Relaxed point defects in TaON (C2/m)

Each is one defect in a periodic cell, named by the atoms that it adds and removes. Nearby atoms may have rearranged, and its site needn't be the most stable one. Unless it was free, the lattice is the bulk crystal's, which may come from another functional.

N in place of one Ta atom (N25O24Ta23, charge -3, atomic moments summing to 0.7 μB), loosely relaxed in r2SCAN:
72
Lattice="4.4983 -5.7859 6.3982 4.4983 5.7859 6.3982 -8.564 -5.7859 6.416" pbc="T T T"
Ta 0.928 -0.001 1.459
O 0.815 0.004 3.197
Ta -2.933 -3.859 5.021
O 3.236 -3.886 5.014
O 3.241 3.89 5.009
O -3.416 -1.969 5.078
Ta 3.507 -1.893 5.094
O 3.517 0.001 5.053
Ta 3.506 1.895 5.093
Ta 0.875 -3.837 5.166
N -1.095 -0.048 5.231
N 0.05 0.014 5.264
N -5.097 -3.875 5.467
N -1.03 -3.84 5.506
N 1.524 -2.015 5.526
N 1.528 2.023 5.528
N 3.523 -5.787 7.27
N -3.018 -3.868 7.29
N 3.529 -1.867 7.327
N 3.531 1.867 7.326
N -5.475 -5.788 7.392
N 1.015 -3.872 7.381
Ta 1.653 -5.786 7.614
Ta 1.624 -1.881 7.552
N 0.966 0.002 7.64
Ta 1.626 1.884 7.555
Ta -1.121 -3.861 7.703
Ta -4.881 -3.839 7.686
O -0.758 -1.918 7.682
O -0.759 -5.786 7.757
Ta -1.074 0.001 7.906
O 1.654 -5.78 9.54
O 1.658 -2.02 9.549
O -1.232 -7.76 9.632
O -4.856 -7.745 9.577
O -4.858 -3.828 9.576
O -1.226 -3.816 9.634
O 5.355 -1.902 9.636
O 5.355 1.901 9.637
O 1.659 2.023 9.55
O -1.282 0.002 9.711
Ta 1.359 -5.797 11.417
Ta 1.564 -1.943 11.417
O 1.153 -0.002 11.425
Ta -1.239 -7.762 11.548
O 1.106 -3.83 11.477
Ta -1.241 -3.815 11.554
Ta 5.374 -1.944 11.559
Ta -1.209 -0.002 11.685
N -0.655 -5.787 11.827
N -0.593 -1.917 11.862
N 3.469 -1.943 11.906
N -3.06 0.001 11.89
N 5.944 0.001 11.864
N -3.076 -7.802 11.954
N -3.075 -3.768 11.952
N 1.544 -5.792 13.579
N -0.945 -7.705 13.749
N -0.946 -3.868 13.748
N 1.479 -1.918 13.688
N 5.515 -1.911 13.782
O -2.682 -9.617 14.138
Ta -3.134 -7.717 14.121
O -2.657 -5.787 14.121
Ta -0.339 -5.788 14.066
Ta -3.133 -3.857 14.127
O 3.737 -3.868 14.073
O -2.682 -1.955 14.14
Ta -0.382 -1.948 14.086
Ta 3.377 -1.924 14.094
O -0.282 -5.782 15.941
Ta -0.45 -5.785 17.906

N in place of one Ta atom (N25O24Ta23, charge -5, atomic moments summing to 0.7 μB), loosely relaxed in r2SCAN:
72
Lattice="4.4983 -5.7859 6.3982 4.4983 5.7859 6.3982 -8.564 -5.7859 6.416" pbc="T T T"
Ta 0.933 -0.001 1.447
O 0.845 0 3.186
O 3.247 -3.883 5.021
Ta -2.927 -3.838 5.019
O 3.247 3.882 5.021
Ta 3.499 -1.896 5.071
O 3.524 -0.001 5.056
Ta 3.499 1.895 5.071
Ta 0.887 -3.852 5.198
O -3.384 -1.939 5.176
N -1.127 -0.002 5.282
N -5.085 -3.881 5.42
N -1.025 -3.846 5.495
N 1.541 -2.023 5.556
N 1.541 2.021 5.556
N 0.027 -0.002 5.662
N -5.486 -5.787 7.34
N 3.516 -5.787 7.281
N -3.017 -3.885 7.286
N 3.553 -1.889 7.322
N 3.553 1.889 7.322
N 1.008 -3.89 7.375
Ta -1.041 -0.001 7.51
Ta -4.893 -3.884 7.634
O -0.722 -1.927 7.627
Ta 1.661 -1.854 7.592
Ta 1.661 1.853 7.592
O -0.787 -5.787 7.724
Ta 1.64 -5.787 7.715
Ta -1.106 -3.856 7.7
N 1.184 -0.001 7.892
O -4.895 -7.729 9.547
O -4.895 -3.843 9.548
O -1.186 -0.001 9.543
O -1.219 -7.771 9.623
O 1.486 -5.786 9.578
O -1.219 -3.804 9.623
O 1.692 -2.179 9.571
O 5.369 -1.936 9.643
O 5.368 1.932 9.643
O 1.692 2.179 9.571
O 1.195 -0.001 11.35
Ta 1.572 -1.949 11.417
Ta -1.197 -0.001 11.411
Ta -1.248 -7.738 11.555
Ta 1.458 -5.787 11.606
Ta -1.248 -3.836 11.554
O 1.114 -3.848 11.574
Ta 5.386 -1.936 11.597
N -0.708 -5.787 11.817
N -0.587 -1.906 11.818
N -3.047 -0.001 11.792
N -3.084 -7.805 11.927
N -3.084 -3.768 11.927
N 3.473 -1.941 11.893
N 5.927 -0.001 11.861
N -0.976 -7.728 13.728
N -0.976 -3.845 13.728
N 1.481 -1.903 13.684
N 1.439 -5.785 13.787
N 5.506 -1.898 13.774
O 3.776 -3.861 14.024
Ta -0.394 -1.904 14.032
O -2.693 -9.629 14.106
Ta -3.128 -7.729 14.14
O -2.735 -5.787 14.118
Ta -0.418 -5.787 14.057
Ta -3.128 -3.844 14.14
O -2.693 -1.944 14.107
Ta 3.392 -1.931 14.099
O -0.483 -5.787 15.955
Ta -0.447 -5.787 17.91

N in place of one Ta atom (N25O24Ta23, charge -7, atomic moments summing to 0.8 μB), loosely relaxed in r2SCAN:
72
Lattice="4.4983 -5.7859 6.3982 4.4983 5.7859 6.3982 -8.564 -5.7859 6.416" pbc="T T T"
Ta 0.891 0.005 1.461
O 0.697 0.126 3.189
Ta -2.923 -3.833 5.022
O 3.215 3.87 5.008
O 3.13 -3.905 5.09
O -3.39 -1.907 5.15
Ta 3.553 1.844 5.097
Ta 0.911 -3.852 5.223
Ta 3.455 -1.882 5.187
N 1.135 -1.957 5.253
N -5.092 -3.871 5.438
N -1.058 -3.927 5.539
N 1.717 -0.826 5.54
N 1.542 1.976 5.54
N -1.113 0.024 5.616
N 3.487 -5.819 7.266
N -3.039 -3.858 7.327
N 3.531 1.83 7.315
N -5.517 -5.79 7.39
N 1.028 -3.893 7.354
N 3.472 -2.018 7.365
Ta 1.542 -1.819 7.438
Ta -1.063 0.037 7.541
Ta 1.615 1.869 7.551
O -0.747 -5.779 7.747
Ta 1.619 -5.815 7.663
Ta -4.927 -3.864 7.655
Ta -1.135 -3.851 7.681
O -0.72 -1.939 7.674
Ta 5.416 1.929 7.75
N 0.975 0.067 7.885
O 1.658 -2.01 9.52
O -4.992 -7.763 9.594
O -1.205 -7.704 9.633
O 1.626 -5.797 9.573
O -4.926 -3.81 9.552
O -1.22 -3.84 9.636
O 5.352 -1.954 9.605
O -1.318 -0.019 9.633
O 5.318 1.794 9.627
O 1.74 2.146 9.583
O -4.644 -5.741 11.401
Ta 1.555 -1.931 11.359
O 1.147 0.014 11.398
Ta 1.593 -5.775 11.546
O 1.107 -3.85 11.513
Ta 5.379 -1.976 11.513
Ta -1.223 0.002 11.473
Ta -1.223 -7.713 11.552
Ta -1.237 -3.81 11.562
N -0.581 -1.9 11.836
N -3.088 0.004 11.847
N -3.077 -7.801 11.866
N -0.692 -5.767 11.862
N -3.057 -3.622 11.95
N 3.449 -1.944 11.89
N 5.894 -0.072 11.855
N -0.965 -7.722 13.748
N 1.45 -1.882 13.731
N 1.423 -5.783 13.767
N -1.002 -3.84 13.761
N 5.496 -1.928 13.788
Ta -3.19 -7.739 14.012
O -2.774 -5.807 14.046
Ta -0.431 -5.79 14.038
O -2.705 -9.631 14.059
O 3.705 -3.818 14.125
Ta -0.424 -1.908 14.111
Ta 3.356 -1.915 14.079
O -2.751 -1.939 14.2
O -0.488 -5.756 15.951
Ta -0.476 -5.815 17.904

Ta in place of one O atom (N24O23Ta25, charge +1), loosely relaxed in r2SCAN:
72
Lattice="4.4983 -5.7859 6.3982 4.4983 5.7859 6.3982 -8.564 -5.7859 6.416" pbc="T T T"
O 0.943 0.001 3.255
O 3.141 -3.864 4.985
O 3.141 3.864 4.984
Ta -2.928 -3.85 5.091
Ta 0.831 -3.85 5.149
O -3.378 -1.932 5.068
Ta 3.568 -1.965 5.193
Ta 3.568 1.966 5.192
Ta 0.832 0 5.254
N -5.106 -3.85 5.456
N -1.037 -3.841 5.529
N 1.425 -1.922 5.509
N -1.067 0.001 5.516
N 1.426 1.922 5.51
N 3.488 -5.786 7.271
N -3.004 -3.859 7.289
N 3.508 -1.88 7.292
N 3.509 1.877 7.291
N -5.465 -5.786 7.411
N 1.04 -3.853 7.372
N 1.024 0 7.367
Ta -7.63 -5.786 7.592
Ta -4.877 -3.828 7.581
O -0.705 -5.786 7.742
Ta 1.63 -5.786 7.652
Ta -1.105 -3.858 7.741
Ta 1.618 -1.937 7.687
Ta 5.431 -1.92 7.735
Ta -1.147 0 7.72
Ta 1.618 1.936 7.688
Ta 5.432 1.92 7.735
O -0.687 -1.922 7.769
O -4.841 -7.708 9.595
O -1.25 -7.708 9.647
O 1.657 -5.786 9.563
O -4.839 -3.863 9.594
O -1.248 -3.865 9.647
O 5.296 -1.983 9.644
O 1.674 -1.92 9.581
O 1.676 1.922 9.581
O 5.296 1.981 9.644
Ta -5.571 -5.785 9.666
O -1.252 -0.001 9.652
Ta 1.538 -5.786 11.462
O 1.119 -3.854 11.465
Ta 1.569 -1.936 11.489
Ta 5.329 -1.936 11.547
Ta -1.174 0 11.523
O 1.114 0 11.47
Ta 8.061 0 11.468
Ta -1.212 -7.691 11.552
Ta -1.212 -3.881 11.552
N -3.077 -7.633 11.946
N -0.606 -5.786 11.858
N -3.077 -3.938 11.945
N -0.609 -1.936 11.854
N 3.46 -1.946 11.927
N -3.079 0.001 11.89
N 5.895 0 11.856
N 1.472 -5.785 13.687
N 1.493 -1.927 13.687
N -1.007 -7.698 13.765
N -1.006 -3.874 13.764
N 5.537 -1.933 13.77
Ta -0.379 -1.958 13.98
O -2.732 -9.641 14.118
Ta -0.398 -5.786 14.078
O -2.733 -1.931 14.118
Ta 3.393 -1.929 14.139
O -2.719 -5.786 14.221
O 3.812 -3.864 14.168
O -0.374 -5.785 15.971

Ta in place of one O atom (N24O23Ta25, charge +3), loosely relaxed in r2SCAN:
72
Lattice="4.4983 -5.7859 6.3982 4.4983 5.7859 6.3982 -8.564 -5.7859 6.416" pbc="T T T"
O 1.234 0.004 3.276
O 3.131 -3.877 4.962
O -3.392 -1.937 5.045
O 3.133 3.883 4.97
Ta -2.933 -3.847 5.096
Ta 0.824 -3.841 5.146
Ta 3.59 -2.021 5.212
Ta 3.597 2.022 5.214
Ta 0.777 -0.002 5.332
N -5.128 -3.855 5.468
N -1.044 -3.839 5.525
N 1.435 -1.906 5.467
N -1.085 -0.002 5.514
N 1.442 1.901 5.467
N 3.457 -5.782 7.306
N -3.013 -3.844 7.271
N 3.499 -1.919 7.283
N 1.017 -0.001 7.348
N 3.502 1.935 7.288
N 1.029 -3.845 7.36
Ta -7.756 -5.787 7.54
N -5.388 -5.787 7.525
Ta -4.885 -3.797 7.587
O -0.684 -5.787 7.728
Ta 1.554 -5.786 7.665
Ta -1.123 -3.847 7.727
Ta 1.61 -1.947 7.705
Ta 5.422 -1.927 7.745
Ta -1.185 -0.001 7.71
Ta 1.613 1.948 7.702
Ta 5.423 1.924 7.75
O -0.69 -1.914 7.766
O -4.741 -7.689 9.601
O -1.271 -7.698 9.637
O 1.655 -5.787 9.556
O -1.272 -3.873 9.637
O -4.764 -3.845 9.601
O 5.287 -1.981 9.648
O 1.661 -1.891 9.579
O -1.295 -0.002 9.647
O 1.661 1.885 9.579
O 5.282 1.969 9.649
Ta -5.468 -5.776 9.672
O 1.104 -3.85 11.441
Ta -1.216 -7.701 11.531
Ta 1.5 -5.786 11.457
Ta -1.212 -3.875 11.528
Ta 1.57 -1.939 11.497
Ta 5.327 -1.948 11.542
Ta -1.139 0 11.481
O 1.06 -0.002 11.482
N -0.608 -5.786 11.858
N -0.63 -1.933 11.869
N 3.458 -1.947 11.92
N 5.941 -0.001 11.852
N -3.074 -7.633 11.956
N -3.072 -3.954 11.955
N -3.054 -0.002 11.972
N 1.453 -5.785 13.662
N 1.487 -1.95 13.666
N -1.026 -7.692 13.766
N -1.026 -3.878 13.772
N 5.528 -1.943 13.758
Ta -0.388 -1.991 13.979
O -2.739 -9.665 14.145
Ta -0.421 -5.788 14.057
Ta 3.376 -1.943 14.128
O -2.727 -5.787 14.238
O 3.808 -3.874 14.164
O -2.737 -1.908 14.151
O -0.273 -5.783 15.966
Ta -0.517 -5.786 17.829

Ta in place of one O atom (N24O23Ta25, charge +5), loosely relaxed in r2SCAN:
72
Lattice="4.4983 -5.7859 6.3982 4.4983 5.7859 6.3982 -8.564 -5.7859 6.416" pbc="T T T"
O 1.1 0.001 3.263
O 3.187 -3.86 4.989
O -3.424 -1.939 5.029
O 3.187 3.859 4.988
Ta -2.905 -3.848 5.087
Ta 0.84 -3.838 5.154
Ta 3.624 -2.034 5.298
Ta 0.766 0 5.327
Ta 3.624 2.034 5.298
N -5.139 -3.866 5.5
N -1.031 -3.849 5.524
N 1.46 -1.894 5.462
N -1.094 0 5.518
N 1.459 1.894 5.463
N 3.436 -5.786 7.282
N -2.999 -3.754 7.272
N 3.508 -1.892 7.297
N 1.013 0 7.349
N 3.508 1.892 7.297
N 1.032 -3.84 7.352
Ta -7.791 -5.785 7.513
Ta -4.859 -3.719 7.506
N -5.39 -5.786 7.594
O -0.694 -5.786 7.732
Ta 1.546 -5.786 7.674
Ta -1.103 -3.841 7.717
Ta 1.594 -1.933 7.711
Ta -1.181 0 7.695
Ta 1.593 1.933 7.711
O -0.664 -1.91 7.769
Ta 5.435 -1.927 7.78
Ta 5.435 1.927 7.78
O -1.29 -7.713 9.626
O -4.883 -7.555 9.614
Ta -5.602 -5.785 9.557
O 1.654 -5.786 9.554
O -4.884 -4.016 9.614
O -1.292 -3.86 9.626
O 1.677 -1.891 9.581
O -1.289 -0.001 9.635
O 1.678 1.893 9.581
O 5.299 -2.001 9.659
O 5.299 1.998 9.659
O 1.074 -3.847 11.426
Ta -1.201 -7.686 11.49
Ta 1.502 -5.786 11.455
Ta -1.201 -3.886 11.491
Ta 1.593 -1.939 11.484
Ta -1.145 0 11.451
O 1.059 0 11.505
Ta 5.338 -1.949 11.552
N 5.958 0 11.83
N -0.628 -5.786 11.861
N -0.64 -1.92 11.898
N 3.467 -1.937 11.921
N -3.053 -7.654 11.968
N -3.054 -3.918 11.968
N -3.047 0 11.96
N 1.457 -5.785 13.649
N 1.499 -2.032 13.67
N 5.53 -1.947 13.75
N -1.007 -7.685 13.796
N -1.008 -3.887 13.796
Ta -0.36 -2.067 13.904
O -2.721 -9.669 14.142
Ta -0.401 -5.786 14.065
O -2.722 -1.902 14.143
Ta 3.395 -1.946 14.115
O -2.703 -5.786 14.247
O 3.834 -3.877 14.168
O -0.273 -5.784 15.964
Ta -0.515 -5.786 17.819

Ta in place of one O atom (N24O23Ta25, charge +7), loosely relaxed in r2SCAN:
72
Lattice="4.4983 -5.7859 6.3982 4.4983 5.7859 6.3982 -8.564 -5.7859 6.416" pbc="T T T"
Ta -1.446 -1.536 3.126
N -0.879 -0.469 4.647
O 3.176 -3.884 5.025
O 3.016 -0.001 4.966
O 3.161 3.876 5.026
Ta 0.852 -3.82 5.099
Ta -2.918 -3.816 5.223
O -3.345 -1.924 5.17
Ta 0.933 -0.059 5.337
N 1.396 1.922 5.432
N -5.109 -3.832 5.482
N 1.489 -1.961 5.455
N -1.005 -3.83 5.578
N -3.015 -3.875 7.274
N 3.526 -1.875 7.278
N 0.878 0.003 7.289
N 3.489 1.964 7.271
N -5.521 -5.764 7.364
N 1.079 -3.822 7.416
Ta 1.516 -5.728 7.504
Ta -7.607 -5.765 7.56
Ta 1.594 1.981 7.601
O -0.569 -5.772 7.734
Ta -4.902 -3.805 7.713
Ta 1.669 -1.942 7.697
Ta 5.412 -1.904 7.737
Ta 5.41 1.949 7.712
Ta -1.122 -3.82 7.777
O -0.726 -1.891 7.799
N 3.498 -6.187 7.934
Ta -1.194 -0.001 8.004
O 1.476 -6.251 9.533
O -4.759 -7.709 9.591
O -1.227 -7.655 9.649
O -4.803 -3.855 9.588
O 1.675 -1.769 9.555
O 5.329 -1.827 9.645
O 5.007 2.184 9.638
O 2.069 2.489 9.556
O -1.245 -3.894 9.663
O -1.605 0.006 9.778
O 1.301 -3.819 11.29
O 1.033 0.082 11.321
Ta -4.926 -7.731 11.487
Ta -1.193 -7.729 11.533
Ta 1.43 -5.687 11.54
Ta -4.977 -3.836 11.48
Ta 1.597 -1.868 11.471
Ta 5.331 -1.942 11.513
Ta -1.241 -3.763 11.555
Ta -1.114 0.029 11.636
N -0.538 -5.734 11.827
N -0.572 -1.903 11.849
N 3.476 -1.872 11.938
N 6.043 0.028 11.877
N -3.05 -7.699 11.986
N -3.094 -3.775 11.987
N -3.161 0.031 12.061
N 1.592 -5.703 13.525
N 1.491 -1.89 13.647
N -0.981 -3.831 13.74
N 5.553 -1.946 13.712
N -0.972 -7.684 13.77
Ta -0.408 -5.758 13.987
Ta -0.373 -1.929 14.113
Ta 3.359 -1.922 14.14
O -2.624 -5.728 14.24
O -2.782 -9.666 14.335
O 3.849 -3.87 14.257
O -2.673 -1.877 14.333
O -0.075 -5.768 15.872
Ta -0.449 -5.801 17.655

Ta in place of one O atom (N24O23Ta25, charge -1, atomic moments summing to 1.3 μB), loosely relaxed in r2SCAN:
72
Lattice="4.4983 -5.7859 6.3982 4.4983 5.7859 6.3982 -8.564 -5.7859 6.416" pbc="T T T"
Ta -0.95 -0.01 3.246
O 3.143 -0.004 4.992
Ta -2.947 -3.851 5.093
Ta 0.821 -3.861 5.115
O -3.421 -1.948 5.086
O 3.195 -3.876 5.155
Ta 1.003 -0.006 5.203
O 3.193 3.868 5.155
N 1.485 -1.962 5.433
N -1.027 -0.015 5.367
N 1.486 1.954 5.434
N -5.115 -3.877 5.47
N -1.053 -3.869 5.494
N -3.008 -3.845 7.285
N 1.021 -3.843 7.343
N 3.516 -1.897 7.31
N 1.051 -0.004 7.322
N 3.518 1.887 7.312
N -5.431 -5.791 7.44
N 3.516 -5.789 7.48
Ta -1.118 -0.004 7.516
Ta -7.488 -5.789 7.602
Ta 1.538 -5.793 7.583
O -0.714 -5.791 7.696
Ta -4.878 -3.848 7.681
Ta -1.121 -3.848 7.728
O -0.686 -1.933 7.667
Ta 1.63 -1.947 7.662
Ta 1.633 1.935 7.658
O -4.836 -7.775 9.592
O -1.221 -7.742 9.637
O 1.463 -5.789 9.574
O -4.838 -3.807 9.592
O -1.222 -3.844 9.638
O 1.646 -1.938 9.566
O 5.34 -1.921 9.622
O -1.22 -0.005 9.554
O 1.646 1.935 9.565
O 5.343 1.912 9.625
Ta -1.128 -0.005 11.399
Ta -4.969 -7.754 11.507
Ta -4.968 -3.825 11.509
O 1.083 -3.847 11.487
Ta 1.554 -1.943 11.495
Ta 5.321 -1.938 11.508
O 1.081 -0.005 11.457
Ta -1.19 -7.714 11.561
Ta 1.465 -5.79 11.637
Ta -1.192 -3.864 11.562
Ta 8.091 -0.004 11.67
N 5.88 -0.006 11.826
N -3.068 -7.737 11.936
N -0.674 -5.789 11.866
N -3.067 -3.837 11.937
N -0.616 -1.919 11.868
N 3.447 -1.93 11.893
N -3.03 -0.004 11.931
N 1.426 -5.805 13.746
N 5.52 -1.954 13.742
N 1.49 -1.947 13.683
N -0.973 -7.719 13.768
N -0.969 -3.863 13.768
Ta -3.143 -7.721 14.106
O -2.71 -5.79 14.13
Ta -3.141 -3.857 14.11
O 3.805 -3.865 14.061
Ta -0.38 -1.948 14.079
Ta 3.379 -1.947 14.125
O -2.699 -9.639 14.186
Ta -0.455 -5.791 14.21
O -2.697 -1.941 14.189
O -0.424 -5.788 16.078

Ta in place of one O atom (N24O23Ta25, charge -3), loosely relaxed in r2SCAN:
72
Lattice="4.4983 -5.7859 6.3982 4.4983 5.7859 6.3982 -8.564 -5.7859 6.416" pbc="T T T"
Ta -0.998 0.005 3.172
O 3.132 -0.005 5.015
Ta 0.833 -3.852 5.109
Ta -2.947 -3.846 5.138
Ta 3.581 -1.963 5.122
O -3.413 -1.949 5.138
Ta 3.582 1.952 5.116
O 3.181 -3.869 5.191
Ta 0.965 -0.009 5.203
O 3.189 3.86 5.186
N -1.04 -0.007 5.301
N 1.467 -1.964 5.442
N 1.476 1.954 5.447
N -5.126 -3.873 5.472
N -1.048 -3.912 5.476
N -3.006 -3.843 7.329
N 3.515 -1.865 7.34
N 1.055 -0.006 7.325
N 3.518 1.855 7.333
N -5.415 -5.792 7.416
N 1.038 -3.842 7.363
Ta -1.119 -0.004 7.439
Ta -7.462 -5.791 7.471
N 3.554 -5.781 7.455
Ta 1.559 -5.796 7.569
O -0.688 -1.934 7.61
O -0.692 -5.792 7.697
Ta -4.882 -3.842 7.684
Ta -1.1 -3.848 7.694
Ta 1.626 -1.944 7.7
Ta 1.631 1.932 7.691
O -1.166 -0.005 9.506
O -4.872 -7.767 9.606
O -1.184 -7.749 9.625
O 1.496 -5.781 9.641
O -4.866 -3.819 9.603
O -1.194 -3.838 9.629
O 1.602 -1.929 9.596
O 5.353 -1.93 9.613
O 1.607 1.914 9.591
O 5.35 1.913 9.618
Ta -1.075 -0.007 11.338
Ta -1.191 -7.721 11.539
Ta -1.196 -3.857 11.547
O 1.078 -3.843 11.547
Ta 5.336 -1.943 11.499
O 1.093 -0.005 11.517
Ta 1.551 -1.948 11.552
Ta 1.454 -5.788 11.702
Ta 8.093 -0.004 11.706
N -2.999 0.008 11.845
N 5.884 -0.006 11.83
N -3.073 -7.748 11.908
N -0.688 -5.79 11.864
N -3.075 -3.835 11.919
N -0.642 -1.921 11.871
N 3.454 -1.885 11.862
N 1.49 -1.951 13.741
N -0.965 -7.719 13.77
N 1.404 -5.798 13.81
N -0.974 -3.863 13.77
N 5.546 -1.955 13.769
O 3.813 -3.863 14.001
Ta -3.144 -7.726 14.083
O -2.726 -5.792 14.109
Ta -3.143 -3.857 14.095
Ta -0.386 -1.953 14.087
Ta 3.401 -1.949 14.079
O -2.691 -9.649 14.166
Ta -0.474 -5.792 14.227
O -2.702 -1.93 14.172
O -0.475 -5.787 16.091

Ta in place of one O atom (N24O23Ta25, charge +2, atomic moments summing to 0.7 μB), loosely relaxed in r2SCAN:
72
Lattice="4.4983 -5.7859 6.3982 4.4983 5.7859 6.3982 -8.564 -5.7859 6.416" pbc="T T T"
O 1.135 0.001 3.259
O 3.136 -3.871 4.974
O 3.137 3.872 4.973
Ta -2.931 -3.849 5.095
Ta 0.828 -3.844 5.145
O -3.382 -1.935 5.056
Ta 3.578 -1.985 5.202
Ta 3.578 1.985 5.201
Ta 0.813 0 5.289
N -5.119 -3.853 5.462
N -1.04 -3.847 5.526
N 1.427 -1.92 5.493
N -1.068 0 5.507
N 1.428 1.92 5.494
N 3.472 -5.786 7.295
N -3.011 -3.852 7.28
N 3.503 -1.9 7.292
N 1.022 0 7.348
N 3.503 1.898 7.291
N 1.032 -3.85 7.37
N -5.436 -5.787 7.474
Ta -7.716 -5.786 7.556
Ta -4.886 -3.813 7.584
O -0.69 -5.786 7.737
Ta 1.581 -5.786 7.659
Ta -1.118 -3.851 7.736
Ta 1.614 -1.943 7.695
Ta 5.425 -1.924 7.739
Ta -1.165 0 7.71
Ta 1.614 1.943 7.695
Ta 5.425 1.923 7.739
O -0.691 -1.918 7.765
O -4.799 -7.722 9.595
O -1.262 -7.704 9.642
O 1.661 -5.786 9.559
O -1.261 -3.869 9.642
O -4.799 -3.847 9.595
O 5.291 -1.978 9.646
O 1.662 -1.897 9.581
O -1.278 -0.002 9.646
O 1.664 1.9 9.581
O 5.291 1.975 9.646
Ta -5.48 -5.785 9.696
Ta -1.215 -7.697 11.542
Ta 1.521 -5.786 11.458
Ta -1.215 -3.875 11.542
O 1.116 -3.851 11.453
Ta 1.567 -1.937 11.493
Ta 5.326 -1.943 11.543
Ta -1.157 0 11.497
O 1.074 0 11.479
N -0.603 -5.786 11.854
N -0.622 -1.933 11.861
N 3.457 -1.939 11.924
N -3.069 0.001 11.943
N 5.928 0 11.859
N -3.074 -7.638 11.955
N -3.074 -3.933 11.955
N 1.465 -5.785 13.669
N 1.487 -1.935 13.678
N -1.015 -7.695 13.765
N -1.015 -3.877 13.765
N 5.53 -1.937 13.768
Ta -0.388 -1.973 13.983
O -2.741 -9.656 14.136
Ta -0.408 -5.786 14.061
O -2.741 -1.916 14.137
Ta 3.38 -1.936 14.134
O -2.72 -5.786 14.228
O 3.808 -3.869 14.164
O -0.31 -5.784 15.964
Ta -0.517 -5.786 17.843

Ta in place of one O atom (N24O23Ta25, charge +4, atomic moments summing to 0.8 μB), loosely relaxed in r2SCAN:
72
Lattice="4.4983 -5.7859 6.3982 4.4983 5.7859 6.3982 -8.564 -5.7859 6.416" pbc="T T T"
O 1.156 0.001 3.276
O 3.158 -3.868 4.969
O -3.414 -1.938 5.034
O 3.159 3.869 4.968
Ta -2.916 -3.847 5.092
Ta 0.834 -3.841 5.146
Ta 3.605 -2.027 5.251
Ta 0.765 0 5.332
Ta 3.605 2.028 5.251
N -5.135 -3.863 5.488
N -1.036 -3.848 5.521
N 1.443 -1.901 5.466
N -1.096 0 5.519
N 1.444 1.9 5.466
N 3.452 -5.785 7.294
N -3.002 -3.79 7.266
N 3.502 -1.901 7.286
N 3.503 1.901 7.286
N 1.032 -3.843 7.355
N 1.012 0 7.35
Ta -7.764 -5.786 7.535
Ta -4.868 -3.756 7.541
N -5.395 -5.786 7.587
O -0.691 -5.786 7.732
Ta 1.555 -5.786 7.669
Ta -1.111 -3.844 7.721
Ta 1.601 -1.94 7.706
Ta -1.186 0 7.704
Ta 1.601 1.94 7.706
O -0.676 -1.911 7.767
Ta 5.426 -1.927 7.759
Ta 5.426 1.927 7.759
O -1.282 -7.709 9.631
O -4.792 -7.619 9.595
O 1.655 -5.786 9.555
O -4.793 -3.95 9.595
O -1.283 -3.864 9.631
O 1.668 -1.892 9.579
O -1.295 -0.001 9.642
O 1.669 1.893 9.579
Ta -5.54 -5.785 9.656
O 5.292 -1.987 9.651
O 5.291 1.984 9.651
O 1.084 -3.848 11.432
Ta -1.209 -7.694 11.508
Ta 1.496 -5.786 11.456
Ta -1.209 -3.878 11.508
Ta 1.582 -1.939 11.489
Ta 5.332 -1.946 11.545
Ta -1.145 0 11.465
O 1.059 0 11.494
N 5.953 -0.001 11.841
N -0.623 -5.786 11.861
N -0.636 -1.923 11.887
N 3.462 -1.939 11.919
N -3.064 -7.645 11.962
N -3.064 -3.927 11.962
N -3.051 0 11.97
N 1.452 -5.785 13.655
N 1.496 -1.997 13.664
N -1.014 -7.692 13.785
N -1.015 -3.879 13.785
N 5.53 -1.943 13.753
Ta -0.369 -2.03 13.94
O -2.729 -9.664 14.146
Ta -0.414 -5.786 14.063
O -2.73 -1.907 14.148
Ta 3.387 -1.943 14.12
O -2.709 -5.786 14.238
O 3.823 -3.875 14.166
O -0.274 -5.784 15.966
Ta -0.514 -5.786 17.825

Ta in place of one O atom (N24O23Ta25, charge +6, atomic moments summing to 0.5 μB), loosely relaxed in r2SCAN:
72
Lattice="4.4983 -5.7859 6.3982 4.4983 5.7859 6.3982 -8.564 -5.7859 6.416" pbc="T T T"
Ta 0.758 0 1.117
O 1.107 0 3.257
O 3.196 -3.88 5.013
O -3.443 -1.943 5.018
O 3.197 3.881 5.011
Ta -2.909 -3.847 5.087
Ta 0.835 -3.841 5.16
Ta 3.636 -2.104 5.315
Ta 0.723 0 5.301
Ta 3.636 2.104 5.315
N 1.5 -1.859 5.42
N 1.499 1.859 5.42
N -5.15 -3.872 5.516
N -1.034 -3.842 5.517
N -1.119 0 5.511
N 3.428 -5.785 7.275
N 1.035 -3.832 7.328
N -3.002 -3.746 7.266
N 3.508 -1.923 7.3
N 1.007 0 7.328
N 3.508 1.922 7.299
Ta -4.862 -3.698 7.506
N -5.398 -5.786 7.622
O -0.688 -5.786 7.728
Ta 1.538 -5.786 7.672
Ta -1.107 -3.838 7.711
Ta 1.59 -1.924 7.715
Ta -1.188 0 7.692
Ta 1.59 1.924 7.715
O -0.659 -1.908 7.762
Ta 5.436 -1.925 7.794
Ta 5.436 1.926 7.793
Ta -5.585 -5.786 9.527
O 1.64 -5.786 9.547
O -1.304 -7.72 9.62
O -1.306 -3.853 9.62
O 1.67 -1.881 9.578
O -1.313 -0.001 9.628
O 1.671 1.882 9.578
O -4.838 -7.525 9.652
O -4.838 -4.047 9.652
O 5.312 -2.015 9.667
O 5.312 2.013 9.666
Ta 1.478 -5.786 11.449
O 1.055 -3.843 11.416
Ta -1.145 0 11.436
Ta -1.204 -7.686 11.479
Ta -1.204 -3.887 11.479
Ta 1.589 -1.939 11.484
O 1.046 0 11.509
Ta 5.332 -1.946 11.559
N 5.953 0 11.803
N -0.639 -5.786 11.864
N -0.651 -1.914 11.914
N 3.463 -1.944 11.915
N -3.052 -7.635 11.978
N -3.052 -3.936 11.978
N -3.041 0 11.977
N 1.451 -5.786 13.639
N 1.497 -2.041 13.665
N 5.534 -1.954 13.726
N -1.008 -7.679 13.806
N -1.009 -3.892 13.805
Ta -0.364 -2.088 13.904
Ta -0.4 -5.786 14.07
Ta 3.391 -1.948 14.109
O -2.704 -9.672 14.15
O 3.84 -3.878 14.161
O -2.705 -1.899 14.15
O -2.707 -5.786 14.266
O -0.254 -5.783 15.972
Ta -0.485 -5.786 17.824
